Relaxed surfaces of RbBa7Sc4Nb4O24 (P-43m)

Miller indices refer to the conventional cell with roughly a = 8.2 Å. A slab's termination, or an adsorbate's site, needn't be the most stable one. Unless it was free, the lattice is the bulk crystal's, which may come from another functional.

A (100) slab (14 Ba, 8 Nb, 48 O, 2 Rb and 8 Sc atoms), relaxed in PBEsol with the first 40 atoms held:
80
Lattice="8.1926 0 0 0 8.1926 0 0 0 30.3092" pbc="T T F"
Ba 0 0 12.109
Ba 4.096 0 12.109
O 6.135 2.057 12.06
Ba 0 4.096 12.109
Ba 4.096 4.096 12.109
O 2.057 6.135 12.06
O 2.057 2.057 12.158
O 6.135 6.135 12.158
O 2.088 0.062 14.117
O 0.062 2.088 14.117
O 4.047 2.057 14.148
O 2.057 4.047 14.148
O 6.135 4.145 14.148
O 4.145 6.135 14.148
O 8.13 6.105 14.117
O 6.105 8.13 14.117
Nb 2.038 2.038 14.167
Sc 6.146 2.046 14.159
Sc 2.046 6.146 14.159
Nb 6.154 6.154 14.167
O 2.088 2.088 16.143
O 6.105 6.105 16.143
Rb 0 0 16.205
Ba 4.096 0 16.205
Ba 0 4.096 16.205
Ba 4.096 4.096 16.205
O 6.105 2.088 16.267
O 2.088 6.105 16.267
Nb 6.154 2.038 18.243
Nb 2.038 6.154 18.243
O 6.105 0.062 18.293
Sc 2.046 2.046 18.251
O 4.145 2.057 18.262
O 8.13 2.088 18.293
O 6.135 4.047 18.262
O 2.057 4.145 18.262
O 0.062 6.105 18.293
O 4.047 6.135 18.262
Sc 6.146 6.146 18.251
O 2.088 8.13 18.293
Rb 0 0 7.884
O 2.186 2.186 7.988
O 6.007 6.007 7.988
O 6.06 2.133 8.083
Ba 4.096 4.096 8.148
O 2.133 6.06 8.083
Ba 4.096 0 8.172
Ba 0 4.096 8.172
O 6.099 0.057 10.043
Sc 2.049 2.049 10.011
Nb 6.162 2.03 10.005
O 8.136 2.094 10.043
O 0.057 6.099 10.043
Sc 6.144 6.144 10.011
Nb 2.03 6.162 10.005
O 2.094 8.136 10.043
O 4.149 2.047 10.082
O 6.145 4.043 10.082
O 2.047 4.149 10.082
O 4.043 6.145 10.082
Ba 0 0 20.331
Ba 4.096 0 20.331
O 6.133 2.059 20.316
Ba 0 4.096 20.331
Ba 4.096 4.096 20.318
O 2.059 6.133 20.316
O 2.049 2.049 20.35
O 6.143 6.143 20.35
Nb 2.048 2.048 22.215
Nb 6.144 6.144 22.215
O 2.045 0.08 22.347
O 0.08 2.045 22.347
Sc 6.143 2.05 22.292
Sc 2.05 6.143 22.292
O 8.113 6.148 22.347
O 6.148 8.113 22.347
O 4.012 2.046 22.357
O 2.046 4.012 22.357
O 6.147 4.181 22.357
O 4.181 6.147 22.357

A (100) slab (14 Ba, 8 Nb, 48 O, 2 Rb and 8 Sc atoms), relaxed in PBEsol with the first 40 atoms held:
80
Lattice="8.1926 0 0 0 8.1926 0 0 0 30.3259" pbc="T T F"
O 2.088 2.088 12.033
O 6.105 6.105 12.033
Rb 0 0 12.095
Ba 4.096 0 12.095
Ba 0 4.096 12.095
Ba 4.096 4.096 12.095
O 6.105 2.088 12.158
O 2.088 6.105 12.158
Sc 2.046 2.046 14.142
Nb 6.154 2.038 14.134
Sc 6.146 6.146 14.142
Nb 2.038 6.154 14.134
O 6.105 0.062 14.183
O 4.145 2.057 14.153
O 8.13 2.088 14.183
O 6.135 4.047 14.153
O 2.057 4.145 14.153
O 0.062 6.105 14.183
O 4.047 6.135 14.153
O 2.088 8.13 14.183
O 6.135 2.057 16.143
O 2.057 6.135 16.143
Ba 0 0 16.192
Ba 4.096 0 16.192
O 2.057 2.057 16.241
Ba 0 4.096 16.192
Ba 4.096 4.096 16.192
O 6.135 6.135 16.241
O 2.088 0.062 18.2
Nb 2.038 2.038 18.249
Sc 6.146 2.046 18.241
O 0.062 2.088 18.2
O 4.047 2.057 18.231
O 2.057 4.047 18.231
O 6.135 4.145 18.231
Sc 2.046 6.146 18.241
O 4.145 6.135 18.231
O 8.13 6.105 18.2
Nb 6.154 6.154 18.249
O 6.105 8.13 18.2
O 6.158 2.035 7.965
O 2.035 6.158 7.965
Ba 4.096 0 8.134
O 2.065 2.065 8.051
Ba 0 4.096 8.134
O 6.128 6.128 8.051
Ba 0 0 8.166
Ba 4.096 4.096 8.151
O 2.091 0.063 9.987
Nb 2.043 2.043 10.024
Sc 6.149 2.043 9.999
O 0.063 2.091 9.987
O 4.05 2.058 10.01
O 2.058 4.05 10.01
O 6.134 4.142 10.01
Sc 2.043 6.149 9.999
O 4.142 6.134 10.01
Nb 6.149 6.149 10.024
O 8.129 6.102 9.987
O 6.102 8.129 9.987
Rb 0 0 20.307
Ba 4.096 0 20.319
O 2.082 2.082 20.287
O 6.12 2.073 20.343
Ba 0 4.096 20.319
Ba 4.096 4.096 20.321
O 2.073 6.12 20.343
O 6.11 6.11 20.287
Nb 6.159 2.034 22.203
Nb 2.034 6.159 22.203
Sc 2.048 2.048 22.278
Sc 6.145 6.145 22.278
O 6.088 0.095 22.397
O 4.168 2.07 22.352
O 8.098 2.105 22.397
O 6.123 4.025 22.352
O 2.07 4.168 22.352
O 0.095 6.088 22.397
O 4.025 6.123 22.352
O 2.105 8.098 22.397

A (310) slab (28 Ba, 16 Nb, 96 O, 4 Rb and 16 Sc atoms), relaxed in PBEsol with the first 71 atoms held:
160
Lattice="8.1926 0 0 0 25.9074 0 0 0 26.2743" pbc="T T F"
Sc 2.046 1.296 11.18
O 4.145 1.29 11.193
Nb 6.154 1.301 11.169
O 8.13 1.27 11.232
Ba 0 7.772 11.182
Ba 4.096 7.772 11.182
Sc 2.046 14.248 11.184
Nb 6.154 14.243 11.194
O 4.145 14.255 11.17
Rb 0 20.726 11.182
Ba 4.096 20.726 11.182
O 2.057 5.822 11.78
O 2.088 12.234 11.811
O 6.105 12.353 11.772
O 2.088 18.725 11.783
O 6.135 25.309 11.823
O 6.135 5.853 11.873
O 6.105 18.765 11.901
O 2.057 25.216 11.854
Ba 0 3.886 12.477
Ba 4.096 3.886 12.477
O 0.062 10.313 12.452
Nb 2.038 10.375 12.483
O 4.047 10.351 12.471
Sc 6.146 10.365 12.478
Ba 0 16.84 12.477
Ba 4.096 16.84 12.477
Nb 2.038 23.304 12.471
O 4.047 23.328 12.483
Sc 6.146 23.315 12.476
O 0.062 23.367 12.502
O 6.135 1.919 13.081
O 6.135 8.371 13.131
O 2.057 8.463 13.101
O 6.105 14.915 13.053
O 2.088 21.445 13.143
O 2.057 1.95 13.174
O 2.088 14.954 13.171
O 6.105 21.327 13.182
O 8.13 6.502 13.722
Ba 0 0 13.772
Ba 4.096 0 13.772
Sc 2.046 6.476 13.775
O 4.145 6.483 13.761
Nb 6.154 6.471 13.785
Rb 0 12.954 13.772
Ba 4.096 12.954 13.772
Sc 2.046 19.432 13.77
O 4.145 19.425 13.784
Nb 6.154 19.437 13.76
O 8.13 19.405 13.823
O 2.088 4.462 14.402
O 6.105 4.58 14.363
O 2.088 10.953 14.374
O 2.057 17.444 14.444
O 6.135 17.537 14.413
O 2.057 23.958 14.371
O 6.105 10.993 14.492
O 6.135 23.989 14.464
O 0.062 2.54 15.043
Nb 2.038 2.603 15.074
O 4.047 2.579 15.062
Sc 6.146 2.593 15.069
Ba 0 9.068 15.068
Ba 4.096 9.068 15.068
Nb 2.038 15.532 15.062
Sc 6.146 15.542 15.067
O 0.062 15.595 15.093
O 4.047 15.556 15.074
Ba 0 22.021 15.068
Ba 4.096 22.021 15.068
O 6.162 9.52 6.936
O 5.84 22.714 7.109
O 2.135 4.277 8.127
O 2.066 17.135 8.178
Rb 0.051 2.466 8.479
O 8.185 22.259 8.538
Nb 6.149 8.951 8.611
O 0.014 9.269 8.709
O 4.101 9.259 8.699
Nb 6.252 21.933 8.673
Ba 3.934 2.522 8.785
Sc 2.055 8.883 8.769
Ba 0.119 15.479 8.774
Ba 3.984 15.485 8.795
Sc 2.042 21.828 8.783
O 4.02 22.199 8.755
O 6.087 20.096 9.111
O 6.156 7.133 9.153
O 2.034 13.707 9.215
O 2.169 0.61 9.264
O 6.144 13.607 9.326
O 2.089 20.009 9.322
O 6.092 0.584 9.371
O 2.061 7.095 9.375
Nb 2.001 5.123 9.741
Nb 2.04 18.107 9.768
O 0.04 5.139 9.939
O 4.085 5.103 9.918
Ba 4.122 11.734 9.948
O 0.03 17.973 9.875
O 4.08 18.02 9.897
Ba 0.003 24.747 9.947
Ba 4.11 24.696 9.911
Sc 6.128 5.231 10.002
Ba 8.172 11.734 9.969
Sc 6.151 18.218 10
O 6.105 3.19 10.443
O 6.151 9.926 10.361
O 6.128 16.153 10.378
O 6.142 22.873 10.359
O 2.061 9.774 10.543
O 2.032 22.752 10.544
O 2.099 3.305 10.633
O 2.059 16.231 10.641
O 8.127 14.312 11.158
O 6.148 0.574 15.595
O 6.108 13.559 15.631
O 6.148 7.123 15.679
O 6.133 20.007 15.71
O 2.049 0.663 15.826
O 2.08 7.014 15.848
O 2.062 13.675 15.901
O 2.047 19.875 15.884
Sc 2.046 11.597 16.246
Sc 2.046 24.551 16.243
Ba 4.05 5.112 16.32
Ba 0.027 18.06 16.301
Ba 4.069 18.057 16.282
O 8.163 24.7 16.349
O 8.156 11.737 16.424
O 4.107 11.791 16.354
O 4.128 24.697 16.36
Rb 8.183 5.077 16.527
Nb 6.149 11.706 16.484
Nb 6.144 24.646 16.484
O 2.137 3.136 16.929
O 6.104 9.774 16.901
O 2.072 16.232 16.908
O 6.15 22.697 16.871
O 6.148 16.077 17.043
O 6.067 3.015 17.057
O 2.118 9.726 17.109
O 2.041 22.661 17.092
Ba 8.064 14.301 17.449
Ba 4.186 1.347 17.473
Ba 8.054 1.376 17.461
O 4.154 7.58 17.537
Sc 6.13 7.973 17.483
Ba 4.216 14.326 17.476
O 4.099 20.543 17.548
O 8.181 20.541 17.533
Sc 6.144 20.898 17.478
O 0.016 7.754 17.61
Nb 1.983 7.873 17.583
Nb 2.051 20.842 17.641
O 6.125 12.654 18.089
O 6.158 25.589 18.08
O 2.195 7.004 19.134
O 2.031 20.277 19.313

A (210) slab (21 Ba, 12 Nb, 72 O, 3 Rb and 12 Sc atoms), relaxed in PBEsol with the first 48 atoms held:
120
Lattice="8.1926 0 0 0 18.3193 0 0 0 26.9071" pbc="T T F"
Ba 0 0 11.622
Ba 4.096 0 11.622
O 2.088 4.653 11.629
Ba 0 9.16 11.622
Ba 4.096 9.16 11.622
O 2.088 13.666 11.614
O 6.105 13.777 11.558
O 6.105 4.542 11.685
Sc 2.046 2.749 12.535
O 4.145 2.744 12.55
Nb 6.154 2.752 12.525
O 2.057 7.314 12.49
O 0.062 11.854 12.52
Nb 2.038 11.921 12.542
O 4.047 11.895 12.533
Sc 6.146 11.91 12.538
O 6.105 16.495 12.464
O 8.13 2.73 12.591
O 6.135 7.358 12.577
O 2.088 16.551 12.576
O 6.135 0.964 13.44
O 2.057 10.115 13.423
O 2.057 0.876 13.484
Ba 0 5.496 13.454
Ba 4.096 5.496 13.454
O 6.135 10.028 13.467
Rb 0 14.655 13.454
Ba 4.096 14.655 13.454
O 6.135 3.634 14.33
O 8.13 8.262 14.316
O 2.088 12.76 14.332
O 2.057 3.678 14.417
Sc 2.046 8.243 14.372
O 4.145 8.248 14.357
Nb 6.154 8.239 14.382
O 6.105 12.816 14.443
Nb 2.038 17.39 14.365
O 4.047 17.416 14.374
Sc 6.146 17.401 14.369
O 0.062 17.457 14.387
O 6.105 6.45 15.222
Ba 0 1.832 15.285
Ba 4.096 1.832 15.285
O 2.088 6.338 15.278
Ba 0 10.992 15.285
Ba 4.096 10.992 15.285
O 6.105 15.533 15.349
O 2.088 15.645 15.293
O 2.081 2.469 7.875
O 6.323 11.75 8.036
Ba 8.093 7.09 8.204
Ba 0.078 16.308 8.179
O 0.026 0.713 8.623
O 0.02 9.895 8.619
O 4.136 10.177 8.773
O 4.101 0.968 8.856
O 6.206 5.421 8.895
O 1.827 14.46 8.942
Nb 2.102 1.023 8.954
O 1.961 5.621 8.96
Sc 2.04 9.939 9.042
Nb 6.085 10.199 8.955
O 6.33 14.724 8.984
Sc 6.153 0.794 9.063
Ba 4.027 3.968 9.407
Ba 4.103 13.082 9.537
O 2.002 17.396 9.54
Rb 0.018 3.669 9.621
O 6.241 8.285 9.579
Ba 8.136 12.893 9.791
O 6.201 17.384 9.81
O 2.009 8.251 9.87
Sc 6.101 6.39 10.642
O 2.02 11.052 10.634
Sc 2.067 15.558 10.63
O 2.009 1.754 10.664
O 6.183 1.823 10.711
Nb 2.064 6.353 10.691
O 0.043 6.509 10.747
O 6.19 10.91 10.674
O 4.156 15.542 10.718
Nb 6.115 15.535 10.695
O 8.152 15.679 10.718
O 4.03 6.411 10.76
O 4.056 4.468 16.104
O 6.11 0.069 16.231
O 0.056 4.555 16.163
Nb 1.97 4.647 16.221
O 2.114 9.248 16.245
O 6.086 9.158 16.206
O 4.131 13.659 16.158
Nb 6.206 13.78 16.202
O 8.136 13.758 16.23
Sc 6.159 4.616 16.289
Sc 2.035 13.763 16.278
O 2.09 18.265 16.258
O 2.094 2.751 17.06
O 6.12 11.929 17.076
Ba 4.154 16.424 17.138
Ba 4.019 7.28 17.151
O 6.058 2.689 17.335
O 2.171 11.887 17.349
Ba 8.185 16.222 17.395
Sc 6.157 10.204 17.846
Nb 6.216 0.776 17.948
Sc 2.056 1.037 17.853
O 2.328 5.383 17.919
Nb 1.967 9.982 17.95
O 5.949 14.58 17.916
O 5.713 5.554 18.002
Rb 0.013 6.969 18.004
O 2.262 14.838 17.974
O 8.17 0.799 18.125
O 0.05 10.036 18.155
O 4.077 1.031 18.272
O 4.175 10.282 18.267
Ba 4.141 3.76 18.731
Ba 4.053 12.996 18.716
O 6.017 17.543 18.877
O 2.332 8.546 18.993

A (211) slab (28 Ba, 16 Nb, 96 O, 4 Rb and 16 Sc atoms), relaxed in PBEsol with the first 49 atoms held:
160
Lattice="11.5861 0 0 0 14.1901 0 0 0 29.2931" pbc="T T F"
O 1.407 4.748 12.934
O 10.179 4.748 12.934
O 4.361 4.766 12.884
O 7.225 4.766 12.884
O 1.521 11.835 13
O 4.317 11.797 12.989
O 7.269 11.797 12.989
O 10.066 11.835 13
O 5.793 7.105 13.711
O 0 0.039 13.827
Ba 2.897 0 13.794
O 5.793 0.018 13.842
Ba 8.69 0 13.794
Sc 2.899 3.548 13.796
Sc 8.687 3.548 13.796
O 0 7.013 13.776
Ba 2.897 7.095 13.794
Ba 8.69 7.095 13.794
Nb 2.883 10.637 13.786
Nb 8.703 10.637 13.786
O 1.407 2.337 14.639
O 4.361 2.283 14.64
O 7.225 2.283 14.64
O 10.179 2.337 14.639
O 4.317 9.499 14.614
O 7.269 9.499 14.614
O 1.521 9.496 14.654
O 10.066 9.496 14.654
O 2.91 11.797 15.427
O 8.677 11.797 15.427
Nb 0 1.177 15.482
Nb 5.793 1.199 15.467
Ba 0 4.73 15.467
Rb 5.793 4.73 15.467
O 2.84 4.766 15.518
O 8.746 4.766 15.518
Sc 0 8.279 15.464
Sc 5.793 8.275 15.467
Ba 0 11.825 15.467
Ba 5.793 11.825 15.467
O 1.432 0.036 16.229
O 10.154 0.036 16.229
O 4.386 0.018 16.279
O 7.2 0.018 16.279
O 1.476 7.067 16.334
O 4.273 7.105 16.345
O 7.314 7.105 16.345
O 10.11 7.067 16.334
O 0 2.375 17.056
O 5.799 11.392 7.438
O 0.057 4.717 7.606
O 0.011 11.631 7.597
Rb 5.793 14.017 8.41
Ba 0.187 6.844 8.642
Ba -0.001 14.059 8.798
Ba 5.809 7.105 8.94
Sc 5.795 3.324 9.036
Sc 0.008 3.442 8.964
O 2.93 6.772 8.971
O 8.398 6.751 8.975
Nb 0.008 10.543 9.022
Nb 5.801 10.553 8.997
O 2.775 13.986 9.019
O 8.828 13.99 9.022
O 10.127 9.433 9.3
O 1.529 9.526 9.348
O 4.372 9.417 9.392
O 7.263 9.467 9.403
O 10.068 2.286 9.547
O 1.508 2.263 9.55
O 4.304 2.33 9.562
O 7.276 2.32 9.564
O 5.793 4.799 10.26
Sc 8.727 8.138 10.283
Sc 2.882 8.16 10.325
Nb 2.879 1.073 10.367
Nb 8.712 1.078 10.369
O 5.784 11.843 10.359
O 11.56 11.854 10.369
O 0.025 4.744 10.467
Ba 8.734 4.701 10.532
Ba 2.871 4.696 10.552
Ba 2.907 11.851 10.609
Ba 8.676 11.851 10.611
O 1.449 0.034 11.311
O 4.293 0.042 11.327
O 7.302 0.032 11.324
O 10.146 0.051 11.315
O 1.415 7.035 11.321
O 10.166 6.999 11.279
O 4.434 7.077 11.302
O 7.145 7.1 11.33
O 2.892 2.341 12.064
O 8.688 2.342 12.064
O 2.976 9.531 12.147
O 8.622 9.534 12.146
Ba 0.002 2.338 12.188
Ba 5.795 2.287 12.216
Nb 5.798 5.946 12.201
Nb 0.001 5.953 12.153
Rb 11.582 9.419 12.19
Sc -0.001 13.046 12.207
Sc 5.793 13.065 12.159
Ba 5.802 9.446 12.268
Ba 2.883 2.429 17.006
Ba 8.694 2.441 17.005
O 5.786 2.248 17.138
Nb 2.902 5.89 17.119
Nb 8.677 5.891 17.119
Ba 2.896 9.502 17.102
Ba 8.697 9.498 17.104
Sc 2.89 12.967 17.079
Sc 8.714 12.964 17.073
O 0.004 9.486 17.17
O 5.819 9.504 17.193
O 1.491 4.743 17.906
O 4.362 11.788 17.936
O 4.234 4.73 17.994
O 7.346 4.712 17.954
O 10.088 4.777 17.961
O 1.47 11.76 17.999
O 7.239 11.845 18.034
O 10.123 11.758 17.984
Ba 5.779 7.114 18.732
Ba 11.578 7.139 18.744
Ba 5.812 14.154 18.672
Rb 0.013 0.024 18.806
O 2.874 7.051 18.81
O 8.65 7.068 18.805
O 2.991 0.02 18.859
O 8.688 0.071 18.853
Sc 0.004 3.673 18.939
Sc 5.781 3.651 18.932
Nb 0.013 10.723 18.913
Nb 5.79 10.72 18.931
O 1.399 9.522 19.701
O 4.392 9.53 19.679
O 10.179 9.517 19.676
O 7.238 2.32 19.848
O 7.208 9.609 19.757
O 1.462 2.393 19.859
O 10.061 2.492 19.917
O 4.397 2.342 19.95
Nb 2.899 1.278 20.243
Nb 8.711 1.269 20.252
O 0.169 5.08 20.263
O 5.908 5.053 20.256
Sc 2.899 8.368 20.306
Sc 8.688 8.375 20.308
O 11.557 11.896 20.335
O 5.649 12.02 20.26
Ba 8.784 11.924 20.459
Ba 2.877 11.966 20.465
Ba 2.854 4.932 20.614
Ba 8.601 4.933 20.591
O 2.832 0.161 21.646
O 7.954 0.118 21.719
O 9.434 0.069 21.696
O 2.956 7.098 21.671
O 8.736 7.093 21.664
